Relaxed structures from a DFT study of a vacancy of Si in SiGe (F-43m)

They can include metastable forms and reference structures, such as a clean host or a free molecule. Learned potentials proposed many of the starting structures, and made any amorphous part.

A periodic cell (Ge108Si107), relaxed in HSE06:
215
Lattice="-0.0001 0 -16.6403 16.6402 0 0.0001 0 -16.6402 0" pbc="T T T"
Ge 5.61 -16.616 -16.618
Ge 8.335 -13.849 -16.637
Ge 11.078 -5.562 -16.637
Ge 13.803 -2.796 -16.618
Si 1.358 -15.415 -15.417
Si 1.415 -3.996 -15.417
Si 12.466 -15.251 -15.253
Si 4.142 -12.504 -15.26
Si 9.716 -12.463 -15.251
Si 15.26 -12.498 -15.268
Si 1.386 -9.706 -15.259
Si 6.914 -9.71 -15.257
Si 12.499 -9.701 -15.257
Si 4.153 -6.913 -15.268
Si 9.697 -6.948 -15.251
Si 15.271 -6.908 -15.26
Si 6.947 -4.161 -15.253
Si 4.192 -1.37 -15.29
Si 15.221 -1.401 -15.29
Si 6.972 -15.232 -15.234
Si 12.441 -4.18 -15.234
Si 9.707 -1.386 -15.246
Ge 0.009 -13.955 -13.957
Ge 2.764 -5.456 -13.957
Ge 8.335 -16.635 -13.851
Ge 13.859 -16.637 -13.881
Ge 5.546 -13.866 -13.868
Ge 11.091 -13.858 -13.86
Ge 2.767 -11.103 -13.876
Ge 8.313 -11.087 -13.868
Ge 13.882 -11.099 -13.871
Ge 0.005 -8.308 -13.876
Ge 5.531 -8.312 -13.871
Ge 11.1 -8.324 -13.868
Ge 8.322 -5.553 -13.86
Ge 13.867 -5.545 -13.868
Ge 0.003 -2.756 -13.914
Ge 5.554 -2.775 -13.881
Ge 11.078 -2.776 -13.851
Ge 2.77 -0.015 -13.915
Si 4.142 -15.258 -12.506
Si 15.26 -15.266 -12.5
Si 9.716 -15.249 -12.465
Si 1.379 -12.527 -12.529
Si 6.928 -12.477 -12.479
Si 12.489 -12.478 -12.48
Si 4.15 -9.708 -12.485
Si 9.707 -9.706 -12.482
Si 15.263 -9.703 -12.485
Si 1.394 -6.885 -12.529
Si 6.924 -6.934 -12.48
Si 12.485 -6.934 -12.479
Si 9.697 -4.162 -12.465
Si 15.271 -4.153 -12.506
Si 4.153 -4.146 -12.5
Si 1.386 -1.386 -12.506
Si 6.929 -1.38 -12.484
Si 12.484 -1.391 -12.484
Ge 2.767 -13.874 -11.105
Ge 8.313 -13.866 -11.089
Ge 13.882 -13.869 -11.101
Ge 0.006 -11.112 -11.114
Ge 5.54 -11.09 -11.092
Ge 11.094 -11.093 -11.095
Ge 2.767 -8.299 -11.114
Ge 8.319 -8.318 -11.095
Ge 13.873 -8.321 -11.092
Ge 0.005 -5.538 -11.106
Ge 5.531 -5.542 -11.101
Ge 11.1 -5.546 -11.089
Ge 2.766 -2.768 -11.105
Ge 8.307 -2.772 -11.087
Ge 13.886 -2.77 -11.106
Ge 0.007 -0.003 -11.105
Ge 5.527 -0.001 -11.106
Ge 11.106 0.001 -11.087
Si 1.386 -15.257 -9.708
Si 6.914 -15.255 -9.712
Si 12.499 -15.255 -9.703
Si 4.15 -12.483 -9.71
Si 9.707 -12.48 -9.708
Si 15.263 -12.483 -9.705
Si 1.386 -9.706 -9.708
Si 6.932 -9.706 -9.708
Si 12.482 -9.706 -9.708
Si 4.15 -6.929 -9.705
Si 9.707 -6.931 -9.708
Si 15.263 -6.929 -9.71
Si 1.386 -4.154 -9.708
Si 6.914 -4.157 -9.703
Si 12.499 -4.157 -9.712
Si 4.148 -1.386 -9.708
Si 9.706 -1.386 -9.708
Si 15.265 -1.386 -9.708
Ge 0.005 -13.874 -8.31
Ge 5.531 -13.869 -8.314
Ge 11.1 -13.866 -8.326
Ge 2.767 -11.112 -8.301
Ge 8.319 -11.093 -8.32
Ge 13.873 -11.09 -8.323
Ge 0.006 -8.299 -8.301
Ge 5.54 -8.321 -8.323
Ge 11.094 -8.318 -8.32
Ge 2.767 -5.538 -8.31
Ge 8.313 -5.546 -8.326
Ge 13.882 -5.543 -8.314
Ge 0.007 -2.768 -8.311
Ge 5.527 -2.77 -8.31
Ge 11.106 -2.772 -8.329
Ge 2.766 -0.004 -8.311
Ge 8.307 0.001 -8.329
Ge 13.886 -0.001 -8.31
Si 9.697 -15.249 -6.95
Si 9.716 -4.162 -6.95
Si 4.153 -15.266 -6.915
Si 15.271 -15.258 -6.91
Si 1.394 -12.527 -6.887
Si 6.924 -12.478 -6.936
Si 12.485 -12.477 -6.936
Si 4.15 -9.703 -6.931
Si 9.707 -9.706 -6.933
Si 15.263 -9.708 -6.931
Si 1.379 -6.885 -6.887
Si 6.928 -6.934 -6.936
Si 12.49 -6.934 -6.936
Si 4.142 -4.153 -6.91
Si 15.26 -4.146 -6.915
Si 1.386 -1.386 -6.909
Si 6.929 -1.391 -6.932
Si 12.484 -1.38 -6.932
Ge 11.078 -16.635 -5.564
Ge 8.322 -13.858 -5.555
Ge 11.091 -5.553 -5.555
Ge 8.335 -2.776 -5.564
Ge 5.554 -16.637 -5.534
Ge 2.764 -13.955 -5.458
Ge 13.867 -13.866 -5.547
Ge 0.005 -11.104 -5.54
Ge 5.531 -11.099 -5.545
Ge 11.1 -11.087 -5.548
Ge 2.767 -8.308 -5.54
Ge 8.313 -8.324 -5.548
Ge 13.882 -8.312 -5.544
Ge 0.009 -5.456 -5.458
Ge 5.546 -5.545 -5.547
Ge 2.77 -2.756 -5.501
Ge 13.859 -2.775 -5.534
Ge 0.003 -0.015 -5.501
Si 6.947 -15.251 -4.163
Si 12.441 -15.232 -4.181
Si 9.697 -12.463 -4.164
Si 15.271 -12.504 -4.155
Si 1.386 -9.706 -4.156
Si 6.914 -9.701 -4.159
Si 12.499 -9.71 -4.159
Si 4.142 -6.908 -4.155
Si 9.716 -6.948 -4.164
Si 6.972 -4.18 -4.182
Si 12.466 -4.161 -4.163
Si 9.707 -1.386 -4.169
Si 4.153 -12.498 -4.148
Si 15.26 -6.913 -4.147
Si 4.192 -1.401 -4.125
Si 15.221 -1.371 -4.125
Si 1.415 -15.415 -3.998
Si 1.358 -3.997 -3.998
Ge 8.331 -16.637 -2.776
Ge 13.804 -16.616 -2.798
Ge 0.003 -13.912 -2.758
Ge 5.555 -13.879 -2.777
Ge 11.078 -13.849 -2.778
Ge 2.766 -11.103 -2.77
Ge 8.307 -11.085 -2.774
Ge 13.886 -11.104 -2.772
Ge 0.007 -8.309 -2.77
Ge 5.527 -8.308 -2.773
Ge 11.106 -8.327 -2.774
Ge 8.335 -5.562 -2.778
Ge 2.77 -5.499 -2.758
Ge 13.859 -5.532 -2.777
Ge 5.61 -2.796 -2.798
Ge 11.082 -2.774 -2.776
Ge 16.6 -2.517 -2.519
Ge 2.813 -0.254 -2.519
Si 4.192 -15.288 -1.372
Si 15.221 -15.288 -1.403
Si 9.707 -15.244 -1.388
Si 1.387 -12.504 -1.388
Si 6.929 -12.482 -1.382
Si 12.484 -12.482 -1.393
Si 4.148 -9.706 -1.388
Si 9.707 -9.706 -1.388
Si 15.265 -9.706 -1.387
Si 1.386 -6.907 -1.388
Si 6.929 -6.93 -1.393
Si 12.484 -6.93 -1.382
Si 9.707 -4.167 -1.388
Si 4.192 -4.124 -1.403
Si 15.221 -4.124 -1.372
Si 6.953 -1.386 -1.388
Si 12.46 -1.386 -1.388
Ge 2.813 -2.517 -0.256
Ge 16.6 -0.254 -0.256
Ge 11.082 -16.637 0.001
Ge 2.77 -13.912 -0.017
Ge 13.859 -13.879 0.002
Ge 0.007 -11.103 -0.005
Ge 5.527 -11.104 -0.003
Ge 11.106 -11.085 -0.001
Ge 2.766 -8.309 -0.005
Ge 8.307 -8.327 -0.001
Ge 13.886 -8.308 -0.003
Ge 0.003 -5.499 -0.017
Ge 5.554 -5.532 0.002
Ge 8.331 -2.774 0.001

A periodic cell (Ge108Si107, charge +1, net moment 1 μB), relaxed in HSE06:
215
Lattice="-0.0001 0 -16.6403 16.6402 0 0.0001 0 -16.6402 0" pbc="T T T"
Ge 2.774 -13.856 -16.634
Ge 8.321 -13.869 -16.636
Ge 0.003 -11.091 -16.638
Ge 11.096 -11.095 -16.636
Ge 13.872 -8.321 -16.635
Ge 11.083 -5.548 -16.634
Ge 8.318 -2.777 -16.638
Ge 5.547 -0.006 -16.635
Si 12.479 -15.252 -15.253
Si 1.387 -15.246 -15.256
Si 9.708 -12.481 -15.25
Si 15.255 -12.475 -15.252
Si 1.393 -9.698 -15.25
Si 6.938 -9.711 -15.256
Si 4.157 -6.931 -15.256
Si 6.924 -4.167 -15.25
Si 12.473 -4.16 -15.256
Si 1.375 -4.148 -15.269
Si 9.702 -1.388 -15.252
Si 15.249 -1.382 -15.258
Si 6.93 -15.254 -15.25
Si 4.166 -12.464 -15.238
Si 12.481 -9.704 -15.25
Si 9.69 -6.94 -15.238
Si 15.258 -6.924 -15.249
Si 4.15 -1.391 -15.249
Ge 2.771 -16.632 -13.87
Ge 13.864 -16.637 -13.867
Ge 0.001 -13.859 -13.866
Ge 5.547 -13.863 -13.862
Ge 11.094 -13.867 -13.863
Ge 8.32 -11.094 -13.864
Ge 13.869 -11.091 -13.863
Ge 0.005 -8.323 -13.862
Ge 5.548 -8.321 -13.876
Ge 11.09 -8.321 -13.862
Ge 2.761 -5.534 -13.89
Ge 13.859 -5.545 -13.87
Ge 5.55 -2.779 -13.862
Ge 11.086 -2.775 -13.866
Ge 16.634 -2.767 -13.873
Ge 8.318 -0.002 -13.864
Ge 2.77 -11.065 -13.841
Ge 8.292 -5.543 -13.841
Si 4.159 -15.251 -12.48
Si 9.703 -15.253 -12.476
Si 15.251 -15.246 -12.48
Si 1.395 -12.472 -12.472
Si 6.934 -12.477 -12.478
Si 12.48 -12.476 -12.476
Si 9.704 -9.708 -12.478
Si 15.257 -9.698 -12.473
Si 1.392 -6.897 -12.475
Si 12.477 -6.932 -12.48
Si 4.124 -4.165 -12.475
Si 9.699 -4.168 -12.472
Si 15.238 -4.148 -12.492
Si 1.375 -1.372 -12.492
Si 6.924 -1.39 -12.474
Si 12.473 -1.385 -12.48
Si 4.187 -9.665 -12.437
Si 6.891 -6.961 -12.438
Ge 5.544 -16.636 -11.092
Ge 16.637 -16.632 -11.095
Ge 2.777 -13.865 -11.09
Ge 8.319 -13.864 -11.09
Ge 13.873 -13.856 -11.092
Ge 0.026 -11.065 -11.097
Ge 5.557 -11.09 -11.079
Ge 11.091 -11.092 -11.09
Ge 8.316 -8.33 -11.079
Ge 13.863 -8.317 -11.091
Ge 2.802 -8.228 -11.064
Ge 5.455 -5.575 -11.065
Ge 11.091 -5.551 -11.09
Ge 16.617 -5.534 -11.106
Ge 8.292 -2.799 -11.097
Ge 13.859 -2.77 -11.095
Ge 2.761 -2.75 -11.106
Ge 11.083 -0.006 -11.092
Si 1.387 -15.251 -9.708
Si 6.933 -15.252 -9.705
Si 12.483 -15.256 -9.706
Si 4.163 -12.478 -9.704
Si 9.707 -12.48 -9.704
Si 15.27 -12.463 -9.701
Si 1.429 -9.665 -9.679
Si 6.921 -9.694 -9.687
Si 12.479 -9.707 -9.705
Si 9.705 -6.936 -9.704
Si 15.251 -6.931 -9.709
Si 1.392 -4.165 -9.743
Si 6.891 -4.203 -9.679
Si 12.477 -4.16 -9.708
Si 4.157 -1.385 -9.71
Si 9.69 -1.403 -9.701
Si 15.258 -1.391 -9.717
Ge 5.498 -8.271 -8.369
Ge 2.802 -5.576 -8.413
Ge 2.775 -16.636 -8.323
Ge 0.005 -13.863 -8.32
Ge 5.549 -13.866 -8.318
Ge 11.096 -13.87 -8.318
Ge 2.788 -11.09 -8.31
Ge 8.321 -11.094 -8.31
Ge 13.867 -11.092 -8.32
Ge 11.093 -8.322 -8.318
Ge 16.631 -8.321 -8.319
Ge 8.316 -5.561 -8.31
Ge 13.863 -5.549 -8.323
Ge 0.005 -2.779 -8.317
Ge 5.548 -2.764 -8.319
Ge 11.09 -2.778 -8.32
Ge 8.319 0 -8.32
Ge 13.872 -0.006 -8.319
Si 1.429 -6.961 -6.976
Si 4.187 -4.203 -6.976
Si 4.162 -15.252 -6.934
Si 9.71 -15.257 -6.932
Si 15.257 -15.254 -6.936
Si 1.389 -12.477 -6.933
Si 6.937 -12.483 -6.93
Si 12.484 -12.483 -6.932
Si 4.18 -9.694 -6.946
Si 9.71 -9.71 -6.93
Si 15.251 -9.711 -6.929
Si 6.921 -6.953 -6.946
Si 12.479 -6.935 -6.934
Si 9.704 -4.163 -6.933
Si 15.257 -4.167 -6.942
Si 1.393 -1.39 -6.943
Si 6.938 -1.384 -6.929
Si 12.481 -1.39 -6.936
Ge 2.788 -8.33 -5.551
Ge 5.557 -5.561 -5.551
Ge 0.026 -5.543 -5.575
Ge 2.77 -2.799 -5.575
Ge 2.777 -13.864 -5.548
Ge 8.323 -13.872 -5.543
Ge 13.871 -13.869 -5.546
Ge 0.003 -11.094 -5.547
Ge 5.557 -11.094 -5.547
Ge 11.098 -11.097 -5.543
Ge 8.32 -8.33 -5.547
Ge 13.867 -8.321 -5.548
Ge 11.091 -5.55 -5.548
Ge 8.32 -2.776 -5.546
Ge 13.869 -2.777 -5.549
Ge 0.003 -0.002 -5.549
Ge 5.547 0 -5.548
Ge 11.096 -0.004 -5.546
Si 1.39 -15.253 -4.164
Si 6.934 -15.257 -4.157
Si 12.482 -15.255 -4.16
Si 4.163 -12.48 -4.16
Si 9.709 -12.483 -4.158
Si 15.257 -12.481 -4.159
Si 1.389 -9.708 -4.163
Si 6.937 -9.71 -4.157
Si 12.484 -9.708 -4.157
Si 4.163 -6.936 -4.162
Si 9.707 -6.936 -4.16
Si 15.27 -6.94 -4.177
Si 1.395 -4.168 -4.168
Si 6.934 -4.163 -4.163
Si 12.48 -4.164 -4.164
Si 4.166 -1.403 -4.177
Si 9.708 -1.39 -4.159
Si 15.255 -1.388 -4.165
Ge 0.004 -13.867 -2.773
Ge 5.549 -13.869 -2.771
Ge 11.096 -13.869 -2.771
Ge 2.777 -11.092 -2.776
Ge 8.323 -11.097 -2.768
Ge 13.871 -11.095 -2.771
Ge 0.005 -8.321 -2.777
Ge 5.549 -8.322 -2.774
Ge 11.096 -8.323 -2.771
Ge 2.777 -5.551 -2.776
Ge 8.319 -5.55 -2.776
Ge 13.873 -5.548 -2.784
Ge 0.001 -2.775 -2.781
Ge 5.547 -2.778 -2.777
Ge 11.094 -2.777 -2.773
Ge 2.774 -0.006 -2.784
Ge 8.321 -0.004 -2.771
Ge 13.868 -0.001 -2.774
Si 4.161 -15.256 -1.384
Si 9.706 -15.255 -1.385
Si 15.254 -15.252 -1.388
Si 1.39 -12.476 -1.387
Si 6.934 -12.483 -1.383
Si 12.482 -12.48 -1.385
Si 4.162 -9.707 -1.388
Si 9.71 -9.708 -1.383
Si 15.257 -9.704 -1.386
Si 1.387 -6.932 -1.39
Si 6.933 -6.935 -1.388
Si 12.483 -6.934 -1.384
Si 4.159 -4.16 -1.39
Si 9.703 -4.164 -1.387
Si 15.251 -4.16 -1.394
Si 1.387 -1.385 -1.394
Si 6.93 -1.39 -1.386
Si 12.479 -1.387 -1.388
Ge 0 -16.637 -0.003
Ge 13.868 -13.866 0.001
Ge 5.547 -11.092 0
Ge 2.775 -8.317 -0.004
Ge 8.319 -8.321 0
Ge 5.544 -5.549 -0.004
Ge 16.637 -5.545 -0.008
Ge 2.771 -2.77 -0.008
Ge 13.864 -2.773 -0.003
Ge 11.093 -0.001 0.001

A periodic cell (Ge108Si107, charge -3, net moment 1 μB), relaxed in HSE06:
215
Lattice="-0.0001 0 -16.6403 16.6402 0 0.0001 0 -16.6402 0" pbc="T T T"
Ge 13.875 -8.315 -16.639
Ge 0.011 -5.502 -16.626
Ge 11.089 -5.55 -16.638
Ge 13.87 -2.785 -16.629
Si 1.352 -15.383 -15.383
Si 6.911 -15.273 -15.273
Si 12.493 -15.261 -15.261
Si 4.139 -12.51 -15.275
Si 9.706 -12.488 -15.26
Si 15.263 -12.504 -15.266
Si 1.386 -9.709 -15.26
Si 6.924 -9.715 -15.257
Si 12.489 -9.712 -15.257
Si 4.159 -6.92 -15.253
Si 9.703 -6.94 -15.253
Si 15.268 -6.918 -15.263
Si 6.926 -4.163 -15.251
Si 12.474 -4.16 -15.253
Si 1.469 -4.098 -15.315
Si 4.104 -1.471 -15.328
Si 9.703 -1.389 -15.257
Si 15.295 -1.37 -15.311
Ge 0.027 -13.935 -13.936
Ge 5.538 -13.878 -13.878
Ge 11.099 -13.876 -13.876
Ge 2.772 -11.107 -13.879
Ge 8.317 -11.099 -13.872
Ge 13.879 -11.107 -13.875
Ge 0.002 -8.317 -13.87
Ge 5.539 -8.32 -13.872
Ge 11.098 -8.325 -13.868
Ge 2.754 -5.533 -13.881
Ge 8.318 -5.547 -13.867
Ge 13.87 -5.545 -13.868
Ge 0.011 -2.788 -13.911
Ge 5.531 -2.76 -13.887
Ge 11.089 -2.776 -13.864
Ge 2.777 -0.031 -13.926
Ge 8.309 -0.002 -13.873
Ge 13.888 -0.023 -13.892
Si 4.139 -15.275 -12.51
Si 9.706 -15.26 -12.488
Si 15.263 -15.266 -12.504
Si 1.379 -12.514 -12.514
Si 6.926 -12.489 -12.489
Si 12.484 -12.486 -12.486
Si 4.154 -9.713 -12.485
Si 9.706 -9.71 -12.483
Si 15.258 -9.711 -12.485
Si 1.394 -6.931 -12.483
Si 6.927 -6.934 -12.479
Si 12.485 -6.933 -12.481
Si 4.159 -4.161 -12.493
Si 9.703 -4.161 -12.474
Si 15.268 -4.151 -12.495
Si 1.385 -1.393 -12.512
Si 6.926 -1.396 -12.486
Si 12.489 -1.387 -12.489
Ge 2.772 -13.879 -11.107
Ge 8.317 -13.872 -11.099
Ge 13.879 -13.875 -11.107
Ge 0.007 -11.107 -11.108
Ge 5.544 -11.097 -11.098
Ge 11.096 -11.097 -11.097
Ge 2.77 -8.321 -11.092
Ge 8.319 -8.32 -11.094
Ge 13.873 -8.321 -11.092
Ge 0.002 -5.544 -11.097
Ge 5.539 -5.542 -11.093
Ge 11.098 -5.545 -11.089
Ge 2.769 -2.771 -11.105
Ge 8.315 -2.771 -11.088
Ge 13.875 -2.775 -11.098
Ge 0.008 -0.009 -11.107
Ge 5.535 -0.004 -11.106
Ge 11.098 -0.004 -11.099
Si 1.386 -15.26 -9.709
Si 6.924 -15.257 -9.715
Si 12.489 -15.257 -9.712
Si 4.154 -12.485 -9.713
Si 9.706 -12.483 -9.71
Si 15.258 -12.485 -9.711
Si 1.386 -9.707 -9.707
Si 6.929 -9.707 -9.707
Si 12.482 -9.707 -9.707
Si 4.154 -6.928 -9.701
Si 9.706 -6.93 -9.703
Si 15.258 -6.928 -9.702
Si 1.386 -4.154 -9.705
Si 6.924 -4.156 -9.699
Si 12.488 -4.156 -9.701
Si 4.151 -1.387 -9.707
Si 9.71 -1.387 -9.707
Si 15.26 -1.387 -9.707
Ge 13.875 -16.638 -8.315
Ge 0.002 -13.869 -8.317
Ge 5.539 -13.872 -8.321
Ge 11.098 -13.868 -8.325
Ge 2.77 -11.092 -8.321
Ge 8.319 -11.094 -8.32
Ge 13.873 -11.092 -8.321
Ge 0.007 -8.306 -8.306
Ge 5.544 -8.316 -8.316
Ge 11.096 -8.317 -8.317
Ge 2.772 -5.535 -8.306
Ge 8.317 -5.542 -8.314
Ge 13.879 -5.538 -8.307
Ge 0.008 -2.765 -8.307
Ge 5.535 -2.769 -8.308
Ge 11.098 -2.769 -8.314
Ge 2.768 -0.002 -8.308
Ge 8.315 -0.002 -8.326
Si 4.159 -15.253 -6.921
Si 9.703 -15.253 -6.94
Si 15.268 -15.263 -6.918
Si 1.394 -12.483 -6.931
Si 6.927 -12.479 -6.934
Si 12.485 -12.48 -6.933
Si 4.154 -9.701 -6.928
Si 9.706 -9.703 -6.93
Si 15.258 -9.702 -6.928
Si 1.379 -6.9 -6.9
Si 6.926 -6.925 -6.925
Si 12.484 -6.927 -6.927
Si 9.706 -4.154 -6.926
Si 4.139 -4.138 -6.903
Si 15.262 -4.148 -6.909
Si 1.385 -1.38 -6.902
Si 6.926 -1.377 -6.928
Si 12.489 -1.386 -6.924
Ge 0.011 -16.626 -5.502
Ge 11.089 -16.638 -5.55
Ge 2.754 -13.881 -5.533
Ge 8.318 -13.866 -5.547
Ge 13.87 -13.868 -5.545
Ge 0.002 -11.097 -5.544
Ge 5.539 -11.093 -5.542
Ge 11.098 -11.089 -5.545
Ge 2.772 -8.306 -5.535
Ge 8.317 -8.314 -5.542
Ge 13.879 -8.307 -5.538
Ge 0.027 -5.478 -5.478
Ge 5.538 -5.535 -5.535
Ge 11.099 -5.538 -5.538
Ge 8.309 -2.771 -5.54
Ge 2.777 -2.742 -5.487
Ge 13.887 -2.75 -5.521
Ge 5.531 -0.014 -5.526
Si 6.926 -15.251 -4.163
Si 12.474 -15.253 -4.16
Si 4.159 -12.493 -4.161
Si 9.703 -12.474 -4.161
Si 15.268 -12.495 -4.151
Si 1.386 -9.705 -4.154
Si 6.924 -9.699 -4.156
Si 12.489 -9.701 -4.156
Si 9.706 -6.926 -4.154
Si 12.493 -4.152 -4.152
Si 9.703 -1.385 -4.157
Si 1.469 -15.316 -4.098
Si 4.139 -6.903 -4.138
Si 15.263 -6.909 -4.148
Si 6.911 -4.14 -4.14
Si 15.295 -1.405 -4.102
Si 4.104 -1.302 -4.085
Si 1.351 -4.03 -4.03
Ge 13.87 -16.629 -2.785
Ge 0.012 -13.911 -2.788
Ge 5.531 -13.887 -2.76
Ge 11.089 -13.864 -2.775
Ge 2.769 -11.105 -2.771
Ge 8.315 -11.088 -2.771
Ge 13.875 -11.098 -2.775
Ge 0.008 -8.307 -2.765
Ge 5.535 -8.308 -2.769
Ge 11.098 -8.314 -2.769
Ge 8.309 -5.541 -2.771
Ge 5.498 -2.764 -2.764
Ge 11.096 -2.769 -2.769
Ge 8.308 -0.003 -2.77
Ge 2.777 -5.487 -2.742
Ge 13.888 -5.521 -2.75
Ge 2.549 -0.221 -2.553
Ge 0.121 -2.507 -2.508
Si 4.104 -15.329 -1.471
Si 9.703 -15.257 -1.389
Si 15.295 -15.312 -1.369
Si 1.385 -12.512 -1.393
Si 6.926 -12.486 -1.396
Si 12.489 -12.489 -1.387
Si 4.151 -9.707 -1.387
Si 9.71 -9.707 -1.387
Si 15.261 -9.707 -1.387
Si 1.385 -6.901 -1.38
Si 6.926 -6.927 -1.377
Si 12.489 -6.924 -1.386
Si 9.703 -4.157 -1.385
Si 15.295 -4.102 -1.405
Si 6.908 -1.387 -1.387
Si 12.495 -1.387 -1.387
Si 4.103 -4.084 -1.302
Ge 0.121 -0.264 -0.263
Ge 2.549 -2.551 -0.22
Ge 2.777 -13.926 -0.031
Ge 8.31 -13.873 -0.002
Ge 13.888 -13.893 -0.023
Ge 0.008 -11.107 -0.009
Ge 5.535 -11.106 -0.004
Ge 11.098 -11.099 -0.004
Ge 2.769 -8.308 -0.002
Ge 8.315 -8.326 -0.002
Ge 5.53 -5.526 -0.014
Ge 8.308 -2.77 -0.003
Ge 5.499 -0.009 -0.009
Ge 11.096 -0.005 -0.005
